Relaxed crystal structures

Zr27Ti26MoC54 (P-1), relaxed in r2SCAN:
{"group": "P-1", "cell": {"a": 11.519, "b": 11.554, "c": 11.564, "alpha": 85.58, "beta": 64.87, "gamma": 65.09}, "sites": [["Zr", "1a", 0, 0, 0], ["Zr", "2i", 0.0371, 0.9262, 0.2591], ["Zr", "2i", 0.074, 0.8516, 0.5185], ["Zr", "2i", 0.1112, 0.7778, 0.7779], ["Zr", "2i", 0.1482, 0.7039, 0.0369], ["Zr", "2i", 0.1859, 0.6299, 0.2958], ["Zr", "2i", 0.223, 0.5557, 0.5555], ["Zr", "2i", 0.2594, 0.4816, 0.8151], ["Zr", "2i", 0.296, 0.4075, 0.0746], ["Zr", "2i", 0.3343, 0.333, 0.3329], ["Zr", "2i", 0.3699, 0.2596, 0.5925], ["Zr", "2i", 0.4073, 0.1854, 0.8519], ["Zr", "2i", 0.4446, 0.1109, 0.111], ["Zr", "2i", 0.4818, 0.0366, 0.3702], ["Ti", "2i", 0.0372, 0.4256, 0.7602], ["Ti", "2i", 0.074, 0.3517, 0.0183], ["Ti", "2i", 0.1115, 0.277, 0.2769], ["Ti", "2i", 0.1486, 0.2025, 0.5372], ["Ti", "2i", 0.1852, 0.1293, 0.7967], ["Ti", "2i", 0.2222, 0.0555, 0.0555], ["Ti", "2i", 0.2597, 0.9809, 0.3148], ["Ti", "2i", 0.2965, 0.9071, 0.5741], ["Ti", "2i", 0.3333, 0.8334, 0.8335], ["Ti", "2i", 0.3705, 0.7594, 0.0922], ["Ti", "2i", 0.408, 0.6851, 0.3515], ["Ti", "2i", 0.4442, 0.6112, 0.6112], ["Ti", "2i", 0.4812, 0.5369, 0.8707], ["Mo", "1g", 0, 0.5, 0.5], ["C", "2i", 0.0077, 0.2505, 0.7461], ["C", "2i", 0.0294, 0.6745, 0.5123], ["C", "2i", 0.0447, 0.1762, 0.0059], ["C", "2i", 0.0661, 0.6016, 0.7714], ["C", "2i", 0.0818, 0.1022, 0.2653], ["C", "2i", 0.1031, 0.5278, 0.0315], ["C", "2i", 0.1189, 0.028, 0.5244], ["C", "2i", 0.1397, 0.4539, 0.2919], ["C", "2i", 0.1558, 0.9539, 0.7837], ["C", "2i", 0.1765, 0.3804, 0.5491], ["C", "2i", 0.193, 0.8799, 0.0431], ["C", "2i", 0.2139, 0.3058, 0.809], ["C", "2i", 0.2302, 0.8058, 0.3023], ["C", "2i", 0.2513, 0.2314, 0.0686], ["C", "2i", 0.2672, 0.7315, 0.5615], ["C", "2i", 0.2882, 0.1577, 0.3277], ["C", "2i", 0.3038, 0.6576, 0.821], ["C", "2i", 0.3255, 0.0832, 0.5865], ["C", "2i", 0.3412, 0.5835, 0.0802], ["C", "2i", 0.3623, 0.0094, 0.8458], ["C", "2i", 0.378, 0.5094, 0.3393], ["C", "2i", 0.3999, 0.9348, 0.1051], ["C", "2i", 0.4149, 0.4355, 0.5986], ["C", "2i", 0.437, 0.8607, 0.3643], ["C", "2i", 0.4517, 0.3615, 0.858], ["C", "2i", 0.4737, 0.7868, 0.6237], ["C", "2i", 0.4894, 0.2871, 0.1172]]}

Zr27Ti26GeC54 (P-1), relaxed in r2SCAN:
{"group": "P-1", "cell": {"a": 11.512, "b": 11.564, "c": 11.579, "alpha": 85.56, "beta": 64.8, "gamma": 65.12}, "sites": [["Zr", "1a", 0, 0, 0], ["Zr", "2i", 0.037, 0.9259, 0.2591], ["Zr", "2i", 0.0737, 0.8514, 0.5186], ["Zr", "2i", 0.1114, 0.7778, 0.7779], ["Zr", "2i", 0.1484, 0.7038, 0.0369], ["Zr", "2i", 0.1838, 0.6297, 0.2968], ["Zr", "2i", 0.221, 0.5556, 0.5563], ["Zr", "2i", 0.2598, 0.4815, 0.8148], ["Zr", "2i", 0.2958, 0.4075, 0.0746], ["Zr", "2i", 0.3319, 0.3332, 0.3339], ["Zr", "2i", 0.3698, 0.2596, 0.5926], ["Zr", "2i", 0.4078, 0.1852, 0.8517], ["Zr", "2i", 0.4445, 0.111, 0.1111], ["Zr", "2i", 0.4814, 0.0369, 0.3703], ["Ti", "2i", 0.0374, 0.4254, 0.7615], ["Ti", "2i", 0.0741, 0.3515, 0.0186], ["Ti", "2i", 0.1121, 0.2757, 0.2758], ["Ti", "2i", 0.1494, 0.2012, 0.5374], ["Ti", "2i", 0.1853, 0.1292, 0.7966], ["Ti", "2i", 0.2225, 0.0549, 0.055], ["Ti", "2i", 0.2595, 0.9809, 0.3147], ["Ti", "2i", 0.2967, 0.9067, 0.5741], ["Ti", "2i", 0.3339, 0.8329, 0.833], ["Ti", "2i", 0.3705, 0.7589, 0.0926], ["Ti", "2i", 0.4069, 0.6851, 0.3522], ["Ti", "2i", 0.445, 0.6108, 0.6109], ["Ti", "2i", 0.4821, 0.5368, 0.87], ["Ge", "1g", 0, 0.5, 0.5], ["C", "2i", 0.0081, 0.2499, 0.7468], ["C", "2i", 0.0278, 0.6773, 0.5135], ["C", "2i", 0.0448, 0.1759, 0.0059], ["C", "2i", 0.0661, 0.6018, 0.7722], ["C", "2i", 0.0819, 0.1018, 0.265], ["C", "2i", 0.1033, 0.5278, 0.0311], ["C", "2i", 0.1191, 0.0276, 0.5245], ["C", "2i", 0.1398, 0.4531, 0.2893], ["C", "2i", 0.156, 0.9537, 0.7837], ["C", "2i", 0.1773, 0.3784, 0.5508], ["C", "2i", 0.193, 0.8798, 0.043], ["C", "2i", 0.2145, 0.3054, 0.8092], ["C", "2i", 0.2298, 0.8054, 0.3023], ["C", "2i", 0.2516, 0.2311, 0.068], ["C", "2i", 0.2671, 0.7313, 0.5615], ["C", "2i", 0.2885, 0.1568, 0.3273], ["C", "2i", 0.3045, 0.6575, 0.8206], ["C", "2i", 0.3257, 0.0828, 0.5866], ["C", "2i", 0.3409, 0.5836, 0.0804], ["C", "2i", 0.3626, 0.0092, 0.8459], ["C", "2i", 0.3766, 0.5094, 0.3399], ["C", "2i", 0.3998, 0.9347, 0.1051], ["C", "2i", 0.415, 0.4356, 0.5985], ["C", "2i", 0.4367, 0.8606, 0.3644], ["C", "2i", 0.4524, 0.3614, 0.8577], ["C", "2i", 0.4742, 0.7867, 0.6238], ["C", "2i", 0.4889, 0.2873, 0.1176]]}

SrZr27Ti26C54 (P-1), relaxed in r2SCAN:
{"group": "P-1", "cell": {"a": 11.56, "b": 11.606, "c": 11.623, "alpha": 85.57, "beta": 64.82, "gamma": 65.12}, "sites": [["Sr", "1a", 0, 0, 0], ["Zr", "1g", 0, 0.5, 0.5], ["Zr", "2i", 0.0373, 0.4258, 0.7583], ["Zr", "2i", 0.0754, 0.3547, 0.0186], ["Zr", "2i", 0.111, 0.2782, 0.2783], ["Zr", "2i", 0.1483, 0.2039, 0.5364], ["Zr", "2i", 0.1872, 0.1308, 0.7941], ["Zr", "2i", 0.2245, 0.0561, 0.0562], ["Zr", "2i", 0.2595, 0.9816, 0.3145], ["Zr", "2i", 0.2995, 0.9065, 0.5697], ["Zr", "2i", 0.3371, 0.8316, 0.8313], ["Zr", "2i", 0.3745, 0.7568, 0.0933], ["Zr", "2i", 0.4076, 0.6845, 0.352], ["Zr", "2i", 0.445, 0.6109, 0.6105], ["Zr", "2i", 0.4817, 0.5373, 0.87], ["Ti", "2i", 0.0373, 0.925, 0.2629], ["Ti", "2i", 0.0741, 0.8517, 0.5177], ["Ti", "2i", 0.1126, 0.7751, 0.7743], ["Ti", "2i", 0.1502, 0.7004, 0.0376], ["Ti", "2i", 0.1852, 0.6293, 0.2969], ["Ti", "2i", 0.2221, 0.5558, 0.5555], ["Ti", "2i", 0.2595, 0.4817, 0.8136], ["Ti", "2i", 0.2958, 0.4084, 0.075], ["Ti", "2i", 0.3327, 0.334, 0.3339], ["Ti", "2i", 0.3696, 0.26, 0.5927], ["Ti", "2i", 0.4072, 0.1854, 0.8519], ["Ti", "2i", 0.4437, 0.1118, 0.1114], ["Ti", "2i", 0.4811, 0.0377, 0.3706], ["C", "2i", 0.0077, 0.7498, 0.2478], ["C", "2i", 0.0314, 0.19, 0.0136], ["C", "2i", 0.0446, 0.6759, 0.506], ["C", "2i", 0.0666, 0.102, 0.2722], ["C", "2i", 0.0823, 0.6007, 0.7636], ["C", "2i", 0.1035, 0.0281, 0.5292], ["C", "2i", 0.1196, 0.5279, 0.0251], ["C", "2i", 0.1515, 0.9496, 0.7727], ["C", "2i", 0.1556, 0.4541, 0.2844], ["C", "2i", 0.1918, 0.8692, 0.054], ["C", "2i", 0.1927, 0.3797, 0.5427], ["C", "2i", 0.2152, 0.8046, 0.3103], ["C", "2i", 0.2302, 0.3066, 0.8014], ["C", "2i", 0.2527, 0.7297, 0.5666], ["C", "2i", 0.2677, 0.2319, 0.0621], ["C", "2i", 0.2892, 0.6567, 0.8267], ["C", "2i", 0.304, 0.1576, 0.3207], ["C", "2i", 0.3268, 0.5815, 0.0871], ["C", "2i", 0.3418, 0.0839, 0.5787], ["C", "2i", 0.3627, 0.5087, 0.3459], ["C", "2i", 0.3777, 0.0094, 0.8393], ["C", "2i", 0.3995, 0.4353, 0.605], ["C", "2i", 0.4165, 0.9351, 0.0988], ["C", "2i", 0.4351, 0.3621, 0.8639], ["C", "2i", 0.4537, 0.8608, 0.3558], ["C", "2i", 0.4725, 0.2876, 0.1243], ["C", "2i", 0.4906, 0.7864, 0.616]]}

Zr27Ti26C54Se (P-1), no spin, relaxed in r2SCAN:
{"group": "P-1", "cell": {"a": 11.526, "b": 11.573, "c": 11.586, "alpha": 85.56, "beta": 64.82, "gamma": 65.11}, "sites": [["Zr", "1a", 0, 0, 0], ["Zr", "2i", 0.0371, 0.9259, 0.2589], ["Zr", "2i", 0.0742, 0.8524, 0.5187], ["Zr", "2i", 0.1112, 0.778, 0.7781], ["Zr", "2i", 0.1483, 0.7038, 0.0367], ["Zr", "2i", 0.1855, 0.6302, 0.2955], ["Zr", "2i", 0.2228, 0.5559, 0.5561], ["Zr", "2i", 0.2597, 0.4815, 0.8147], ["Zr", "2i", 0.2969, 0.4071, 0.0732], ["Zr", "2i", 0.3342, 0.3326, 0.3328], ["Zr", "2i", 0.3711, 0.2588, 0.5928], ["Zr", "2i", 0.4078, 0.1849, 0.8517], ["Zr", "2i", 0.4446, 0.1109, 0.111], ["Zr", "2i", 0.4814, 0.037, 0.3703], ["Ti", "2i", 0.0373, 0.4254, 0.7619], ["Ti", "2i", 0.0741, 0.3516, 0.0184], ["Ti", "2i", 0.1121, 0.2756, 0.2754], ["Ti", "2i", 0.1494, 0.2012, 0.5375], ["Ti", "2i", 0.1853, 0.1293, 0.7966], ["Ti", "2i", 0.2224, 0.0551, 0.0551], ["Ti", "2i", 0.2594, 0.9813, 0.3145], ["Ti", "2i", 0.2963, 0.9074, 0.5744], ["Ti", "2i", 0.3335, 0.8332, 0.8333], ["Ti", "2i", 0.3702, 0.7594, 0.0925], ["Ti", "2i", 0.407, 0.6854, 0.3521], ["Ti", "2i", 0.4445, 0.6113, 0.6111], ["Ti", "2i", 0.4818, 0.5369, 0.8702], ["Se", "1g", 0, 0.5, 0.5], ["C", "2i", 0.0079, 0.2501, 0.7467], ["C", "2i", 0.029, 0.6786, 0.5131], ["C", "2i", 0.0448, 0.1759, 0.0059], ["C", "2i", 0.0663, 0.6018, 0.7719], ["C", "2i", 0.082, 0.1016, 0.2649], ["C", "2i", 0.1033, 0.5278, 0.0308], ["C", "2i", 0.119, 0.0274, 0.5246], ["C", "2i", 0.142, 0.4527, 0.287], ["C", "2i", 0.1559, 0.9538, 0.7837], ["C", "2i", 0.1797, 0.3773, 0.5508], ["C", "2i", 0.193, 0.8797, 0.043], ["C", "2i", 0.2146, 0.3053, 0.8093], ["C", "2i", 0.23, 0.8058, 0.3022], ["C", "2i", 0.2518, 0.231, 0.0678], ["C", "2i", 0.2672, 0.7315, 0.5615], ["C", "2i", 0.2884, 0.1572, 0.3274], ["C", "2i", 0.3042, 0.6575, 0.8207], ["C", "2i", 0.3259, 0.0826, 0.5867], ["C", "2i", 0.3413, 0.5836, 0.0799], ["C", "2i", 0.3626, 0.0092, 0.8459], ["C", "2i", 0.3772, 0.5094, 0.3396], ["C", "2i", 0.3997, 0.9349, 0.1051], ["C", "2i", 0.4152, 0.4353, 0.5986], ["C", "2i", 0.4368, 0.8608, 0.3643], ["C", "2i", 0.4522, 0.3613, 0.8578], ["C", "2i", 0.4737, 0.7869, 0.6239], ["C", "2i", 0.4893, 0.2871, 0.1171]]}

Zr27Ti26C54P (P-1), no spin, relaxed in r2SCAN:
{"group": "P-1", "cell": {"a": 11.503, "b": 11.55, "c": 11.565, "alpha": 85.56, "beta": 64.81, "gamma": 65.12}, "sites": [["Zr", "1a", 0, 0, 0], ["Zr", "2i", 0.0369, 0.926, 0.2592], ["Zr", "2i", 0.0735, 0.8508, 0.5186], ["Zr", "2i", 0.1114, 0.7778, 0.7779], ["Zr", "2i", 0.1483, 0.7039, 0.037], ["Zr", "2i", 0.1841, 0.63, 0.2964], ["Zr", "2i", 0.2215, 0.5557, 0.5564], ["Zr", "2i", 0.2597, 0.4816, 0.8149], ["Zr", "2i", 0.2954, 0.4077, 0.0755], ["Zr", "2i", 0.3323, 0.3329, 0.3338], ["Zr", "2i", 0.3689, 0.2602, 0.5925], ["Zr", "2i", 0.4078, 0.1854, 0.8516], ["Zr", "2i", 0.4446, 0.1108, 0.1112], ["Zr", "2i", 0.4815, 0.0367, 0.3703], ["Ti", "2i", 0.0376, 0.4251, 0.7623], ["Ti", "2i", 0.074, 0.3515, 0.0194], ["Ti", "2i", 0.1124, 0.2748, 0.2754], ["Ti", "2i", 0.1499, 0.2001, 0.5377], ["Ti", "2i", 0.1851, 0.1295, 0.7967], ["Ti", "2i", 0.2227, 0.0545, 0.0545], ["Ti", "2i", 0.2595, 0.981, 0.3148], ["Ti", "2i", 0.297, 0.906, 0.574], ["Ti", "2i", 0.3337, 0.833, 0.833], ["Ti", "2i", 0.3708, 0.759, 0.0925], ["Ti", "2i", 0.4069, 0.6851, 0.3522], ["Ti", "2i", 0.4454, 0.6105, 0.6111], ["Ti", "2i", 0.4822, 0.5369, 0.8699], ["P", "1g", 0, 0.5, 0.5], ["C", "2i", 0.0081, 0.2496, 0.7467], ["C", "2i", 0.0261, 0.6689, 0.5132], ["C", "2i", 0.0449, 0.1758, 0.0059], ["C", "2i", 0.0661, 0.6018, 0.7727], ["C", "2i", 0.0818, 0.1024, 0.2659], ["C", "2i", 0.1033, 0.5276, 0.0322], ["C", "2i", 0.1186, 0.0272, 0.5244], ["C", "2i", 0.1323, 0.4554, 0.3002], ["C", "2i", 0.1563, 0.9534, 0.7835], ["C", "2i", 0.1684, 0.3841, 0.5486], ["C", "2i", 0.1932, 0.88, 0.043], ["C", "2i", 0.2142, 0.3058, 0.8084], ["C", "2i", 0.2298, 0.805, 0.3026], ["C", "2i", 0.251, 0.232, 0.0686], ["C", "2i", 0.2667, 0.7314, 0.5611], ["C", "2i", 0.2887, 0.1564, 0.3273], ["C", "2i", 0.3045, 0.6575, 0.8208], ["C", "2i", 0.3251, 0.0836, 0.5863], ["C", "2i", 0.3406, 0.5835, 0.081], ["C", "2i", 0.3624, 0.0095, 0.8462], ["C", "2i", 0.3769, 0.5093, 0.3399], ["C", "2i", 0.3999, 0.9344, 0.1052], ["C", "2i", 0.4142, 0.4359, 0.5985], ["C", "2i", 0.4381, 0.8594, 0.3646], ["C", "2i", 0.4513, 0.3616, 0.8593], ["C", "2i", 0.4746, 0.7866, 0.6235], ["C", "2i", 0.4882, 0.2877, 0.118]]}

HfZr27Ti26C54 (P-1), relaxed in r2SCAN:
{"group": "P-1", "cell": {"a": 11.535, "b": 11.573, "c": 11.584, "alpha": 85.59, "beta": 64.86, "gamma": 65.09}, "sites": [["Hf", "1a", 0, 0, 0], ["Zr", "1g", 0, 0.5, 0.5], ["Zr", "2i", 0.0371, 0.426, 0.759], ["Zr", "2i", 0.0744, 0.3525, 0.0185], ["Zr", "2i", 0.1111, 0.2779, 0.278], ["Zr", "2i", 0.1482, 0.2038, 0.5369], ["Zr", "2i", 0.1866, 0.1303, 0.7951], ["Zr", "2i", 0.2238, 0.0558, 0.0556], ["Zr", "2i", 0.2593, 0.9815, 0.3149], ["Zr", "2i", 0.2971, 0.9072, 0.5731], ["Zr", "2i", 0.3355, 0.8325, 0.8322], ["Zr", "2i", 0.3713, 0.7587, 0.0927], ["Zr", "2i", 0.4074, 0.6851, 0.3519], ["Zr", "2i", 0.4447, 0.6109, 0.6109], ["Zr", "2i", 0.4817, 0.537, 0.8702], ["Ti", "2i", 0.0372, 0.9255, 0.2607], ["Ti", "2i", 0.074, 0.8518, 0.5185], ["Ti", "2i", 0.1117, 0.7766, 0.7765], ["Ti", "2i", 0.1489, 0.7022, 0.0373], ["Ti", "2i", 0.1851, 0.6296, 0.2965], ["Ti", "2i", 0.2222, 0.5556, 0.5554], ["Ti", "2i", 0.2594, 0.4816, 0.8146], ["Ti", "2i", 0.2962, 0.4076, 0.0743], ["Ti", "2i", 0.3329, 0.3337, 0.3336], ["Ti", "2i", 0.3703, 0.2596, 0.5925], ["Ti", "2i", 0.4076, 0.1854, 0.8517], ["Ti", "2i", 0.4442, 0.1113, 0.1114], ["Ti", "2i", 0.4811, 0.0372, 0.3706], ["C", "2i", 0.0077, 0.7498, 0.2473], ["C", "2i", 0.0304, 0.1792, 0.0126], ["C", "2i", 0.0447, 0.676, 0.506], ["C", "2i", 0.0665, 0.1019, 0.2723], ["C", "2i", 0.0819, 0.6019, 0.7649], ["C", "2i", 0.1034, 0.0277, 0.5308], ["C", "2i", 0.119, 0.5282, 0.0247], ["C", "2i", 0.1437, 0.9526, 0.7859], ["C", "2i", 0.1558, 0.4539, 0.2839], ["C", "2i", 0.1815, 0.8771, 0.0503], ["C", "2i", 0.1929, 0.3799, 0.5429], ["C", "2i", 0.2146, 0.8053, 0.3091], ["C", "2i", 0.2301, 0.3061, 0.8021], ["C", "2i", 0.2517, 0.731, 0.5678], ["C", "2i", 0.2672, 0.2319, 0.0617], ["C", "2i", 0.2891, 0.6567, 0.8269], ["C", "2i", 0.3039, 0.1577, 0.3209], ["C", "2i", 0.3258, 0.5829, 0.0866], ["C", "2i", 0.3414, 0.0836, 0.5796], ["C", "2i", 0.3625, 0.5091, 0.3459], ["C", "2i", 0.3787, 0.0094, 0.839], ["C", "2i", 0.3997, 0.435, 0.6051], ["C", "2i", 0.4155, 0.9352, 0.0987], ["C", "2i", 0.4363, 0.3612, 0.8642], ["C", "2i", 0.4525, 0.8611, 0.3573], ["C", "2i", 0.4732, 0.2872, 0.1238], ["C", "2i", 0.4897, 0.7869, 0.6166]]}

Zr27Ti26WC54 (P-1), relaxed in r2SCAN:
{"group": "P-1", "cell": {"a": 11.52, "b": 11.554, "c": 11.564, "alpha": 85.58, "beta": 64.87, "gamma": 65.08}, "sites": [["Zr", "1a", 0, 0, 0], ["Zr", "2i", 0.0371, 0.9262, 0.2591], ["Zr", "2i", 0.074, 0.8515, 0.5184], ["Zr", "2i", 0.1112, 0.7778, 0.7779], ["Zr", "2i", 0.1482, 0.7039, 0.0369], ["Zr", "2i", 0.1862, 0.63, 0.2955], ["Zr", "2i", 0.2233, 0.5557, 0.5555], ["Zr", "2i", 0.2594, 0.4816, 0.8151], ["Zr", "2i", 0.296, 0.4075, 0.0746], ["Zr", "2i", 0.3348, 0.3328, 0.3327], ["Zr", "2i", 0.3699, 0.2596, 0.5925], ["Zr", "2i", 0.4073, 0.1854, 0.8519], ["Zr", "2i", 0.4446, 0.1109, 0.111], ["Zr", "2i", 0.4818, 0.0366, 0.3702], ["Ti", "2i", 0.0372, 0.4256, 0.7605], ["Ti", "2i", 0.074, 0.3517, 0.0185], ["Ti", "2i", 0.1116, 0.2767, 0.2768], ["Ti", "2i", 0.1488, 0.2023, 0.5373], ["Ti", "2i", 0.1851, 0.1294, 0.7966], ["Ti", "2i", 0.2223, 0.0554, 0.0554], ["Ti", "2i", 0.2596, 0.9811, 0.3148], ["Ti", "2i", 0.2965, 0.9071, 0.5741], ["Ti", "2i", 0.3331, 0.8335, 0.8335], ["Ti", "2i", 0.3706, 0.7595, 0.0922], ["Ti", "2i", 0.4079, 0.6853, 0.3515], ["Ti", "2i", 0.4443, 0.6112, 0.6113], ["Ti", "2i", 0.4812, 0.537, 0.8707], ["W", "1g", 0, 0.5, 0.5], ["C", "2i", 0.0076, 0.2504, 0.7462], ["C", "2i", 0.0294, 0.6734, 0.5122], ["C", "2i", 0.0447, 0.1762, 0.0059], ["C", "2i", 0.0662, 0.6016, 0.7715], ["C", "2i", 0.0818, 0.1024, 0.2654], ["C", "2i", 0.1031, 0.5278, 0.0317], ["C", "2i", 0.1188, 0.028, 0.5244], ["C", "2i", 0.139, 0.4542, 0.2931], ["C", "2i", 0.1558, 0.9539, 0.7837], ["C", "2i", 0.1755, 0.3811, 0.5487], ["C", "2i", 0.193, 0.88, 0.0431], ["C", "2i", 0.2139, 0.3058, 0.8088], ["C", "2i", 0.2301, 0.8057, 0.3023], ["C", "2i", 0.2512, 0.2316, 0.0687], ["C", "2i", 0.2671, 0.7316, 0.5615], ["C", "2i", 0.2884, 0.1575, 0.3276], ["C", "2i", 0.3038, 0.6576, 0.821], ["C", "2i", 0.3253, 0.0834, 0.5864], ["C", "2i", 0.3412, 0.5835, 0.0802], ["C", "2i", 0.3623, 0.0094, 0.8459], ["C", "2i", 0.3783, 0.5094, 0.3392], ["C", "2i", 0.3999, 0.9348, 0.1051], ["C", "2i", 0.4148, 0.4355, 0.5986], ["C", "2i", 0.4372, 0.8606, 0.3643], ["C", "2i", 0.4516, 0.3615, 0.8582], ["C", "2i", 0.4737, 0.7868, 0.6237], ["C", "2i", 0.4893, 0.2872, 0.1172]]}

CaZr27Ti26C54 (P-1), relaxed in r2SCAN:
{"group": "P-1", "cell": {"a": 11.542, "b": 11.589, "c": 11.606, "alpha": 85.58, "beta": 64.82, "gamma": 65.13}, "sites": [["Ca", "1a", 0, 0, 0], ["Zr", "1g", 0, 0.5, 0.5], ["Zr", "2i", 0.0372, 0.4258, 0.7587], ["Zr", "2i", 0.0748, 0.3536, 0.0186], ["Zr", "2i", 0.111, 0.278, 0.2781], ["Zr", "2i", 0.1482, 0.2038, 0.5367], ["Zr", "2i", 0.1857, 0.1301, 0.7955], ["Zr", "2i", 0.2229, 0.0558, 0.0559], ["Zr", "2i", 0.2594, 0.9815, 0.3145], ["Zr", "2i", 0.2982, 0.9068, 0.5713], ["Zr", "2i", 0.3347, 0.8327, 0.8326], ["Zr", "2i", 0.3729, 0.7577, 0.0931], ["Zr", "2i", 0.4076, 0.6847, 0.3519], ["Zr", "2i", 0.4447, 0.6111, 0.6107], ["Zr", "2i", 0.4815, 0.5374, 0.8702], ["Ti", "2i", 0.0371, 0.9256, 0.2606], ["Ti", "2i", 0.0742, 0.8519, 0.5178], ["Ti", "2i", 0.1117, 0.7769, 0.7763], ["Ti", "2i", 0.1489, 0.7027, 0.0372], ["Ti", "2i", 0.1854, 0.6294, 0.2966], ["Ti", "2i", 0.2221, 0.5558, 0.5558], ["Ti", "2i", 0.2593, 0.4816, 0.8142], ["Ti", "2i", 0.2959, 0.4082, 0.0746], ["Ti", "2i", 0.3332, 0.3335, 0.3336], ["Ti", "2i", 0.3698, 0.2595, 0.5928], ["Ti", "2i", 0.4071, 0.1852, 0.852], ["Ti", "2i", 0.444, 0.1116, 0.1111], ["Ti", "2i", 0.4814, 0.0374, 0.3704], ["C", "2i", 0.0078, 0.7501, 0.2473], ["C", "2i", 0.0308, 0.1865, 0.0134], ["C", "2i", 0.0447, 0.676, 0.506], ["C", "2i", 0.0665, 0.1018, 0.2719], ["C", "2i", 0.0822, 0.601, 0.764], ["C", "2i", 0.1035, 0.0279, 0.5295], ["C", "2i", 0.1195, 0.528, 0.0249], ["C", "2i", 0.1486, 0.9506, 0.7771], ["C", "2i", 0.1556, 0.4541, 0.2842], ["C", "2i", 0.1882, 0.8718, 0.053], ["C", "2i", 0.1927, 0.3796, 0.5428], ["C", "2i", 0.2151, 0.8046, 0.3099], ["C", "2i", 0.2301, 0.3063, 0.8016], ["C", "2i", 0.2525, 0.7301, 0.5669], ["C", "2i", 0.2675, 0.2318, 0.062], ["C", "2i", 0.2887, 0.6572, 0.8271], ["C", "2i", 0.3041, 0.1576, 0.3206], ["C", "2i", 0.3265, 0.5818, 0.0871], ["C", "2i", 0.3416, 0.0838, 0.5791], ["C", "2i", 0.3628, 0.5087, 0.3458], ["C", "2i", 0.3775, 0.0094, 0.8394], ["C", "2i", 0.3995, 0.4353, 0.6051], ["C", "2i", 0.4163, 0.9351, 0.0987], ["C", "2i", 0.4351, 0.3621, 0.8641], ["C", "2i", 0.4536, 0.8609, 0.3561], ["C", "2i", 0.4729, 0.2873, 0.1242], ["C", "2i", 0.4902, 0.7866, 0.6164]]}

Zr27Ti26C54As (P-1), relaxed in r2SCAN:
{"group": "P-1", "cell": {"a": 11.518, "b": 11.567, "c": 11.583, "alpha": 85.57, "beta": 64.81, "gamma": 65.12}, "sites": [["Zr", "1a", 0, 0, 0], ["Zr", "2i", 0.037, 0.9259, 0.2589], ["Zr", "2i", 0.074, 0.8519, 0.5186], ["Zr", "2i", 0.1113, 0.7779, 0.778], ["Zr", "2i", 0.1483, 0.7039, 0.0368], ["Zr", "2i", 0.1847, 0.6301, 0.2959], ["Zr", "2i", 0.222, 0.5558, 0.5564], ["Zr", "2i", 0.2598, 0.4816, 0.8148], ["Zr", "2i", 0.2965, 0.4074, 0.0739], ["Zr", "2i", 0.3333, 0.3327, 0.3332], ["Zr", "2i", 0.3705, 0.2592, 0.5927], ["Zr", "2i", 0.4078, 0.1851, 0.8517], ["Zr", "2i", 0.4446, 0.1109, 0.111], ["Zr", "2i", 0.4814, 0.0369, 0.3703], ["Ti", "2i", 0.0374, 0.4252, 0.7623], ["Ti", "2i", 0.0741, 0.3515, 0.0187], ["Ti", "2i", 0.1124, 0.2751, 0.2751], ["Ti", "2i", 0.1498, 0.2005, 0.5376], ["Ti", "2i", 0.1853, 0.1293, 0.7967], ["Ti", "2i", 0.2226, 0.0549, 0.0548], ["Ti", "2i", 0.2594, 0.9811, 0.3144], ["Ti", "2i", 0.2966, 0.9068, 0.5743], ["Ti", "2i", 0.3336, 0.8331, 0.8332], ["Ti", "2i", 0.3704, 0.7592, 0.0926], ["Ti", "2i", 0.4069, 0.6852, 0.3522], ["Ti", "2i", 0.4449, 0.6109, 0.6111], ["Ti", "2i", 0.4819, 0.537, 0.8701], ["C", "2i", 0.0079, 0.2498, 0.7469], ["C", "2i", 0.0278, 0.677, 0.5135], ["C", "2i", 0.0448, 0.1758, 0.0059], ["C", "2i", 0.0662, 0.6018, 0.7724], ["C", "2i", 0.0819, 0.1018, 0.2652], ["C", "2i", 0.1034, 0.5278, 0.0311], ["C", "2i", 0.1189, 0.0273, 0.5246], ["C", "2i", 0.1398, 0.453, 0.2894], ["C", "2i", 0.1561, 0.9536, 0.7837], ["C", "2i", 0.1772, 0.3784, 0.5508], ["C", "2i", 0.193, 0.8799, 0.043], ["C", "2i", 0.2146, 0.3054, 0.8091], ["C", "2i", 0.2299, 0.8055, 0.3023], ["C", "2i", 0.2516, 0.2312, 0.0679], ["C", "2i", 0.2671, 0.7315, 0.5614], ["C", "2i", 0.2887, 0.1567, 0.3272], ["C", "2i", 0.3045, 0.6575, 0.8207], ["C", "2i", 0.3257, 0.0828, 0.5866], ["C", "2i", 0.341, 0.5836, 0.0803], ["C", "2i", 0.3625, 0.0093, 0.8461], ["C", "2i", 0.3767, 0.5093, 0.3399], ["C", "2i", 0.3997, 0.9347, 0.1052], ["C", "2i", 0.415, 0.4356, 0.5986], ["C", "2i", 0.4371, 0.8603, 0.3645], ["C", "2i", 0.4521, 0.3614, 0.8582], ["C", "2i", 0.474, 0.7869, 0.6238], ["C", "2i", 0.489, 0.2873, 0.1174], ["As", "1g", 0, 0.5, 0.5]]}
